Relaxed structures from a DFT study of a free-standing 1.11 nm thick (0001) film of MoP (P-6m2); 7 atomic layers, both faces Mo-terminated

They can include metastable forms, forms that only their symmetry keeps from distorting, and reference structures, such as a clean host or a free molecule. Many lattices were held, and may come from another functional.

A film (4 Mo and 3 P atoms), relaxed in PBEsol:
7
Lattice="3.2359 0 0 1.618 2.8024 0 0 0 24.5" pbc="T T F"
Mo 0 0 7.611
P 1.618 0.934 9.011
Mo 0 0 10.666
P 1.618 0.934 12.25
Mo 0 0 13.834
P 1.618 0.934 15.489
Mo 0 0 16.889

A film (4 Mo and 3 P atoms), relaxed in r2SCAN:
7
Lattice="3.2359 0 0 1.618 2.8024 0 0 0 24.5" pbc="T T F"
Mo 0 0 7.566
P 1.618 0.934 8.971
Mo 0 0 10.653
P 1.618 0.934 12.25
Mo 0 0 13.847
P 1.618 0.934 15.529
Mo 0 0 16.934
